Relaxed structures from a DFT study of CH3CHCHCH2 adsorbed on Ru(10-11)

They can include metastable forms and reference structures, such as a clean host or a free molecule. Learned potentials proposed many of the starting structures, and made any amorphous part.

A slab (C4H7Ru56), relaxed in rev-vdW-DF2 with the first 28 atoms held:
67
Lattice="9.7555 0 0 -4.8777 9.4871 0 0 0 22.5" pbc="T T F"
Ru 3.493 0 6
Ru 8.371 1.355 6
Ru 3.493 2.711 6
Ru -1.385 4.066 6
Ru 3.493 5.421 6
Ru -1.385 6.777 6
Ru 3.493 8.132 6
Ru 0.866 0 6.343
Ru 5.743 1.355 6.343
Ru 0.866 2.711 6.343
Ru 5.744 4.066 6.343
Ru 0.866 5.421 6.343
Ru 5.744 6.777 6.343
Ru 0.866 8.132 6.343
Ru 7.241 0 8.058
Ru 2.363 1.355 8.058
Ru 7.241 2.711 8.058
Ru 2.363 4.066 8.058
Ru -2.515 5.421 8.058
Ru 2.363 6.777 8.058
Ru -2.515 8.132 8.058
Ru 4.614 0 8.401
Ru -0.264 1.355 8.401
Ru 4.614 2.711 8.401
Ru -0.264 4.066 8.401
Ru 4.614 5.421 8.401
Ru -0.264 6.777 8.401
Ru 4.614 8.132 8.401
Ru 1.223 2.726 10.149
Ru 1.212 5.436 10.103
Ru 1.215 8.134 10.105
Ru 6.102 1.356 10.151
Ru 6.094 4.082 10.166
Ru 6.091 6.783 10.172
Ru -3.658 9.485 10.165
Ru 8.351 0 10.494
Ru 3.466 1.36 10.481
Ru 8.346 2.72 10.48
Ru 3.467 4.08 10.492
Ru -1.409 5.427 10.481
Ru 3.457 6.782 10.515
Ru -1.405 8.136 10.482
Ru 0.145 1.381 12.127
Ru 5.018 2.696 12.13
Ru 0.16 4.088 12.138
Ru 0.142 6.783 12.133
Ru 0.169 9.474 12.134
Ru 5.025 5.408 12.199
Ru 5.025 8.161 12.195
Ru 2.387 0.021 12.429
Ru 7.224 1.379 12.42
Ru 2.348 2.701 12.417
Ru 7.26 4.057 12.43
Ru -2.481 6.782 12.434
Ru 2.329 5.412 12.529
Ru 2.341 8.149 12.551
C 3.713 5.541 14.144
H 4.867 5.611 14.124
H 4.869 7.95 14.076
C 3.717 8.098 14.188
C 3.065 6.817 14.423
H 8.709 0.695 14.793
H 3.459 4.699 14.799
H 2.248 6.809 15.152
C 3.486 9.214 15.193
H 2.417 9.304 15.44
H 4.039 9.02 16.131

A slab (C4H7Ru56), relaxed in rev-vdW-DF2 with the first 28 atoms held:
67
Lattice="9.7555 0 0 -4.8777 9.4871 0 0 0 22.5" pbc="T T F"
Ru 3.493 0 6
Ru 8.371 1.355 6
Ru 3.493 2.711 6
Ru -1.385 4.066 6
Ru 3.493 5.421 6
Ru -1.385 6.777 6
Ru 3.493 8.132 6
Ru 0.866 0 6.343
Ru 5.743 1.355 6.343
Ru 0.866 2.711 6.343
Ru 5.744 4.066 6.343
Ru 0.866 5.421 6.343
Ru 5.744 6.777 6.343
Ru 0.866 8.132 6.343
Ru 7.241 0 8.058
Ru 2.363 1.355 8.058
Ru 7.241 2.711 8.058
Ru 2.363 4.066 8.058
Ru -2.515 5.421 8.058
Ru 2.363 6.777 8.058
Ru -2.515 8.132 8.058
Ru 4.614 0 8.401
Ru -0.264 1.355 8.401
Ru 4.614 2.711 8.401
Ru -0.264 4.066 8.401
Ru 4.614 5.421 8.401
Ru -0.264 6.777 8.401
Ru 4.614 8.132 8.401
Ru 1.214 0.004 10.122
Ru 6.1 4.076 10.148
Ru 6.109 6.791 10.134
Ru 6.099 1.359 10.153
Ru 1.219 2.713 10.151
Ru 1.222 5.434 10.157
Ru 1.216 8.14 10.166
Ru 3.473 1.35 10.497
Ru 8.341 2.713 10.481
Ru 3.476 4.075 10.488
Ru -1.394 5.436 10.495
Ru 3.469 6.781 10.483
Ru -1.401 8.137 10.483
Ru 3.472 9.486 10.497
Ru 0.15 1.355 12.147
Ru 5.006 2.732 12.14
Ru 0.13 4.048 12.131
Ru 5.018 5.432 12.142
Ru 5.022 8.141 12.145
Ru 5.013 0.033 12.186
Ru 0.157 6.763 12.224
Ru 7.238 1.391 12.42
Ru 2.339 2.724 12.424
Ru 7.217 4.059 12.42
Ru 2.39 5.381 12.425
Ru 2.405 8.161 12.45
Ru 2.336 0.033 12.489
Ru -2.562 6.765 12.455
C -1.094 8.892 14.02
C -0.979 7.419 14.064
H -0.132 9.434 14.272
C 0.249 6.707 14.383
H -1.914 6.873 14.409
H 1.826 8.271 14.536
H 0.079 5.679 14.725
H -1.852 9.343 14.701
C 1.418 7.371 15.075
H 2.246 6.664 15.219
H 1.131 7.769 16.067

A slab (C4H7Ru56), relaxed in rev-vdW-DF2 with the first 28 atoms held:
67
Lattice="9.7555 0 0 -4.8777 9.4871 0 0 0 22.5" pbc="T T F"
Ru 3.493 0 6
Ru 8.371 1.355 6
Ru 3.493 2.711 6
Ru -1.385 4.066 6
Ru 3.493 5.421 6
Ru -1.385 6.777 6
Ru 3.493 8.132 6
Ru 0.866 0 6.343
Ru 5.743 1.355 6.343
Ru 0.866 2.711 6.343
Ru 5.744 4.066 6.343
Ru 0.866 5.421 6.343
Ru 5.744 6.777 6.343
Ru 0.866 8.132 6.343
Ru 7.241 0 8.058
Ru 2.363 1.355 8.058
Ru 7.241 2.711 8.058
Ru 2.363 4.066 8.058
Ru -2.515 5.421 8.058
Ru 2.363 6.777 8.058
Ru -2.515 8.132 8.058
Ru 4.614 0 8.401
Ru -0.264 1.355 8.401
Ru 4.614 2.711 8.401
Ru -0.264 4.066 8.401
Ru 4.614 5.421 8.401
Ru -0.264 6.777 8.401
Ru 4.614 8.132 8.401
Ru 6.11 4.078 10.134
Ru 1.232 5.428 10.144
Ru 6.111 6.779 10.134
Ru 1.216 0.003 10.155
Ru 6.096 1.367 10.153
Ru 1.216 2.732 10.157
Ru 1.215 8.128 10.155
Ru 8.345 0.002 10.48
Ru 3.47 1.363 10.482
Ru 8.352 2.723 10.492
Ru 3.476 4.072 10.477
Ru -1.391 5.423 10.509
Ru 3.477 6.783 10.479
Ru -1.403 8.129 10.493
Ru 5.006 0.019 12.133
Ru 0.135 1.345 12.133
Ru 5.006 2.718 12.145
Ru 5.022 5.43 12.145
Ru 5.01 8.135 12.147
Ru 0.118 4.065 12.237
Ru 0.127 6.785 12.21
Ru 2.333 0.03 12.422
Ru 7.209 1.338 12.418
Ru 2.37 2.708 12.423
Ru 2.407 5.425 12.426
Ru 2.366 8.151 12.421
Ru 7.197 4.041 12.472
Ru -2.553 6.813 12.48
C -0.858 6.681 14.128
C -0.851 4.127 14.175
H -1.993 4.285 14.3
C -0.174 5.408 14.278
H -1.979 6.619 14.366
H -0.447 7.529 14.685
H -0.804 2.041 14.79
H 0.771 5.416 14.836
C -0.43 3.021 15.128
H 0.667 2.957 15.192
H -0.828 3.208 16.142

A slab (C4H7Ru56), relaxed in rev-vdW-DF2 with the first 28 atoms held:
67
Lattice="9.7555 0 0 -4.8777 9.4871 0 0 0 22.5" pbc="T T F"
Ru 3.493 0 6
Ru 8.371 1.355 6
Ru 3.493 2.711 6
Ru -1.385 4.066 6
Ru 3.493 5.421 6
Ru -1.385 6.777 6
Ru 3.493 8.132 6
Ru 0.866 0 6.343
Ru 5.743 1.355 6.343
Ru 0.866 2.711 6.343
Ru 5.744 4.066 6.343
Ru 0.866 5.421 6.343
Ru 5.744 6.777 6.343
Ru 0.866 8.132 6.343
Ru 7.241 0 8.058
Ru 2.363 1.355 8.058
Ru 7.241 2.711 8.058
Ru 2.363 4.066 8.058
Ru -2.515 5.421 8.058
Ru 2.363 6.777 8.058
Ru -2.515 8.132 8.058
Ru 4.614 0 8.401
Ru -0.264 1.355 8.401
Ru 4.614 2.711 8.401
Ru -0.264 4.066 8.401
Ru 4.614 5.421 8.401
Ru -0.264 6.777 8.401
Ru 4.614 8.132 8.401
Ru 1.234 0.005 10.147
Ru 6.108 1.362 10.147
Ru 1.221 8.143 10.15
Ru 1.228 2.717 10.167
Ru 6.099 4.069 10.152
Ru 1.22 5.43 10.153
Ru 6.096 6.784 10.153
Ru 8.383 0.018 10.498
Ru 3.471 1.359 10.472
Ru -1.38 2.709 10.487
Ru 3.469 4.068 10.491
Ru -1.404 5.436 10.482
Ru 3.472 6.778 10.486
Ru -1.403 8.137 10.492
Ru 5.01 2.72 12.131
Ru 0.129 4.106 12.138
Ru 5.006 5.423 12.148
Ru 0.131 6.787 12.149
Ru 5.01 8.115 12.142
Ru 0.151 9.483 12.129
Ru 0.075 1.369 12.204
Ru 7.201 1.367 12.422
Ru 7.217 4.077 12.414
Ru 2.342 5.453 12.425
Ru -2.534 6.767 12.426
Ru 2.351 8.134 12.422
Ru 2.375 2.72 12.527
Ru -2.486 9.461 12.454
C 2.631 1.452 14.292
H 2.527 0.314 14.389
C 0.117 1.512 14.353
C 1.412 2.179 14.51
H 0.189 0.431 14.578
H 7.73 1.656 14.777
H 3.556 1.761 14.786
H -1.157 3.217 14.828
C -1.065 2.141 15.059
H 1.449 3.123 15.068
H -0.979 2.029 16.157

A slab (C4H7Ru56), relaxed in rev-vdW-DF2 with the first 28 atoms held:
67
Lattice="9.7555 0 0 -4.8777 9.4871 0 0 0 22.5" pbc="T T F"
Ru 3.493 0 6
Ru 8.371 1.355 6
Ru 3.493 2.711 6
Ru -1.385 4.066 6
Ru 3.493 5.421 6
Ru -1.385 6.777 6
Ru 3.493 8.132 6
Ru 0.866 0 6.343
Ru 5.743 1.355 6.343
Ru 0.866 2.711 6.343
Ru 5.744 4.066 6.343
Ru 0.866 5.421 6.343
Ru 5.744 6.777 6.343
Ru 0.866 8.132 6.343
Ru 7.241 0 8.058
Ru 2.363 1.355 8.058
Ru 7.241 2.711 8.058
Ru 2.363 4.066 8.058
Ru -2.515 5.421 8.058
Ru 2.363 6.777 8.058
Ru -2.515 8.132 8.058
Ru 4.614 0 8.401
Ru -0.264 1.355 8.401
Ru 4.614 2.711 8.401
Ru -0.264 4.066 8.401
Ru 4.614 5.421 8.401
Ru -0.264 6.777 8.401
Ru 4.614 8.132 8.401
Ru 6.097 1.361 10.148
Ru 1.213 5.433 10.117
Ru 1.233 8.132 10.134
Ru 1.221 0.001 10.157
Ru 1.221 2.723 10.15
Ru 6.1 4.076 10.157
Ru 6.095 6.784 10.168
Ru 3.474 1.354 10.489
Ru 8.346 2.717 10.481
Ru 3.471 4.082 10.494
Ru -1.403 5.434 10.493
Ru 3.474 6.779 10.483
Ru -1.41 8.138 10.482
Ru 3.485 9.481 10.499
Ru 5.02 0.003 12.143
Ru 0.127 1.384 12.132
Ru 5.012 2.701 12.138
Ru 0.148 4.078 12.144
Ru 0.141 6.779 12.144
Ru 5.021 5.4 12.19
Ru 5.035 8.147 12.23
Ru 2.389 0.048 12.428
Ru 7.213 1.374 12.419
Ru 2.343 2.71 12.419
Ru 7.247 4.048 12.427
Ru -2.469 6.756 12.44
Ru 2.333 5.403 12.488
Ru 2.314 8.158 12.456
C 3.765 6.019 14
C 3.913 7.492 14.078
H 4.755 5.486 14.211
C 5.192 8.106 14.39
H 3.02 8.057 14.476
H 3.06 5.561 14.729
H 5.96 7.378 14.706
H 9.386 0.64 14.815
H 1.358 0.377 15.14
C -4.513 9.39 15.185
H 5.019 9.185 16.249
